Relaxed structures: Im-3m Li(110) on P63/mmc NiSb(0001)

8 cells of Li(110) on 5 of NiSb(0001), with [001] along [1-100]; the film is strained by −0.4% and −2.4% in the plane and +1.2% along its normal. The learned potential PET-MAD placed the film on the substrate, for up to three pairs of terminations. DFT then relaxed up to 6 Å on each side of the interface, with the rest of the substrate held and the rest of the film rigid, and the same atoms of each slab alone.

The interface (Li40Ni25Sb25), relaxed in r2SCAN+rVV10:
90
Lattice="0 6.7807 0 -9.7871 -3.3903 0 0 0 35.84" pbc="T T F"
Sb -7.829 -2.263 7.113
Sb -5.872 1.128 7.113
Sb -1.957 1.128 7.113
Sb -3.914 4.518 7.113
Sb 0 4.518 7.113
Ni -7.828 -0.001 8.33
Ni -3.913 -0.001 8.33
Ni -9.785 3.389 8.33
Ni -5.87 3.389 8.33
Ni -1.956 3.389 8.33
Sb -9.785 -1.13 9.524
Sb -5.87 -1.13 9.524
Sb -7.827 2.261 9.524
Sb -3.913 2.261 9.524
Sb -1.955 5.651 9.524
Ni -7.831 -0.001 10.871
Ni -3.916 -0.001 10.871
Ni -5.874 3.389 10.871
Ni -1.959 3.389 10.871
Ni -0.001 6.779 10.871
Sb -7.83 -2.26 12.116
Sb -5.872 1.13 12.116
Sb -1.957 1.13 12.116
Sb -3.915 4.52 12.116
Sb 0 4.52 12.116
Ni -7.83 0 13.392
Ni -3.915 0 13.392
Ni 0 0 13.392
Ni -5.872 3.39 13.392
Ni -1.957 3.39 13.392
Sb -5.885 -1.124 14.665
Sb -7.841 2.268 14.669
Sb -3.929 2.268 14.67
Sb -0.011 2.267 14.667
Sb -1.97 5.657 14.665
Ni -7.843 0.001 15.92
Ni -3.922 -0.003 15.921
Ni -0.006 0.006 15.913
Ni -5.883 3.417 15.925
Ni -1.969 3.403 15.915
Sb -5.871 1.151 17.25
Sb -7.84 -2.261 17.322
Sb -1.943 1.15 17.273
Sb -3.892 4.515 17.325
Sb -0.001 4.539 17.295
Ni -7.827 0.04 18.42
Ni -0.006 0.016 18.43
Ni -3.911 0.055 18.417
Ni -5.867 3.342 18.435
Ni -1.938 3.382 18.433
Li -5.859 -1.176 18.87
Li -2.027 5.667 19.093
Li -9.71 -1.096 19.197
Li -7.847 2.285 19.222
Li -3.9 2.298 19.243
Li -5.875 0.932 19.956
Li -1.82 1.149 19.968
Li -0.16 4.617 20.003
Li -7.715 -2.2 20.132
Li -3.977 4.611 20.146
Li -9.69 -3.346 21.53
Li -2.02 3.369 21.515
Li -8.158 0.35 21.587
Li -3.586 0.374 21.599
Li -5.864 2.838 21.572
Li -5.862 -1.119 21.832
Li -8.341 -1.053 24.041
Li -3.448 -1.052 24.041
Li -5.894 0.643 24.041
Li -1.001 0.643 24.041
Li -8.341 2.338 24.041
Li -3.448 2.338 24.041
Li -5.894 4.033 24.041
Li -1.001 4.033 24.041
Li -8.344 -2.744 26.479
Li -5.897 -1.049 26.479
Li -8.344 0.646 26.479
Li -3.45 0.646 26.479
Li -5.897 2.341 26.479
Li -1.003 2.341 26.479
Li -3.45 4.036 26.479
Li -1.003 5.732 26.479
Li -8.351 -1.047 28.863
Li -3.458 -1.047 28.863
Li -5.904 0.648 28.863
Li -1.011 0.648 28.863
Li -8.351 2.343 28.863
Li -3.458 2.343 28.863
Li -5.904 4.038 28.863
Li -1.011 4.038 28.863

The strained slab of Im-3m Li(110) alone (Li40), relaxed in r2SCAN+rVV10:
40
Lattice="0 6.7807 0 -9.7871 -3.3903 0 0 0 23.04" pbc="T T F"
Li -8.333 -0.936 6.701
Li -3.44 -0.936 6.701
Li -5.887 0.759 6.701
Li -0.993 0.759 6.701
Li -8.333 2.454 6.701
Li -3.44 2.454 6.701
Li -5.887 4.149 6.701
Li -0.993 4.149 6.701
Li -8.326 -2.633 9.084
Li -5.879 -0.938 9.084
Li -8.326 0.757 9.084
Li -3.432 0.757 9.084
Li -5.879 2.452 9.084
Li -0.985 2.452 9.084
Li -3.432 4.148 9.084
Li -0.985 5.843 9.084
Li -8.322 -0.942 11.517
Li -3.429 -0.942 11.517
Li -5.875 0.753 11.517
Li -0.982 0.753 11.517
Li -8.322 2.448 11.517
Li -3.429 2.448 11.517
Li -5.875 4.143 11.517
Li -0.982 4.143 11.517
Li -8.325 -2.634 13.955
Li -5.878 -0.939 13.955
Li -8.325 0.756 13.955
Li -3.431 0.756 13.955
Li -5.878 2.451 13.955
Li -0.984 2.451 13.955
Li -3.431 4.147 13.955
Li -0.984 5.842 13.955
Li -8.332 -0.937 16.339
Li -3.439 -0.937 16.339
Li -5.885 0.758 16.339
Li -0.992 0.758 16.339
Li -8.332 2.453 16.339
Li -3.439 2.453 16.339
Li -5.885 4.149 16.339
Li -0.992 4.149 16.339

The interface (Li40Ni25Sb25), relaxed in r2SCAN+rVV10:
90
Lattice="0 6.7807 0 -9.7871 -3.3903 0 0 0 38.4" pbc="T T F"
Ni -7.833 -0.004 7.688
Ni -3.918 -0.004 7.688
Ni -5.875 3.386 7.688
Ni -1.96 3.386 7.688
Ni -0.003 6.776 7.688
Sb -7.833 -2.263 8.639
Sb -5.875 1.127 8.639
Sb -1.96 1.127 8.639
Sb -3.918 4.518 8.639
Sb -0.003 4.518 8.639
Ni -9.786 -3.39 10.1
Ni -7.828 0 10.1
Ni -3.913 0 10.1
Ni -5.871 3.39 10.1
Ni -1.956 3.39 10.1
Sb -9.785 -1.129 11.319
Sb -5.87 -1.13 11.319
Sb -7.828 2.261 11.319
Sb -3.913 2.261 11.319
Sb -1.956 5.651 11.319
Ni -7.83 0 12.596
Ni -3.915 0 12.596
Ni 0 0 12.596
Ni -5.872 3.39 12.596
Ni -1.957 3.39 12.596
Sb -7.83 -2.26 13.871
Sb -5.872 1.13 13.871
Sb -1.957 1.13 13.871
Sb -3.915 4.52 13.871
Sb 0 4.52 13.871
Ni -7.843 0.016 15.147
Ni -3.928 0.001 15.141
Ni -0.02 0.009 15.138
Ni -5.874 3.398 15.135
Ni -1.963 3.393 15.145
Sb -5.889 -1.111 16.44
Sb -7.845 2.291 16.431
Sb -3.928 2.264 16.444
Sb -0.017 2.276 16.45
Sb -1.97 5.65 16.445
Ni -9.763 -3.363 17.703
Ni -7.838 0.042 17.714
Ni -3.92 -0.026 17.734
Ni -5.922 3.421 17.695
Ni -1.964 3.363 17.755
Sb -1.933 1.036 18.926
Sb -5.84 1.171 18.873
Sb -3.957 4.441 18.905
Sb -0.018 4.561 18.887
Sb -7.832 -2.162 18.989
Li -9.684 3.303 20.576
Li -5.954 3.313 20.551
Li -5.023 -0.565 20.827
Li -7.798 0.823 20.803
Li -0.673 2.728 20.83
Li -2.256 5.267 20.841
Li -3.513 2.08 20.856
Li -7.781 -1.849 21.674
Li -0.313 4.739 23.241
Li -5.375 1.385 23.27
Li -5.272 4.762 23.435
Li -2.831 -0.183 23.487
Li -0.389 1.403 23.497
Li -2.828 3.194 23.54
Li -7.746 2.987 23.611
Li -7.716 -0.243 23.787
Li -7.737 -1.975 26.02
Li -5.29 -0.28 26.02
Li -7.737 1.415 26.02
Li -2.843 1.415 26.02
Li -5.29 3.11 26.02
Li -0.396 3.11 26.02
Li -2.843 4.805 26.02
Li -0.396 6.501 26.02
Li -7.739 -0.277 28.457
Li -2.846 -0.277 28.457
Li -5.292 1.419 28.457
Li -0.399 1.419 28.457
Li -7.739 3.114 28.457
Li -2.846 3.114 28.457
Li -5.292 4.809 28.457
Li -0.399 4.809 28.457
Li -7.747 -1.97 30.841
Li -5.3 -0.275 30.841
Li -7.747 1.421 30.841
Li -2.853 1.421 30.841
Li -5.3 3.116 30.841
Li -0.406 3.116 30.841
Li -2.853 4.811 30.841
Li -0.406 6.506 30.841
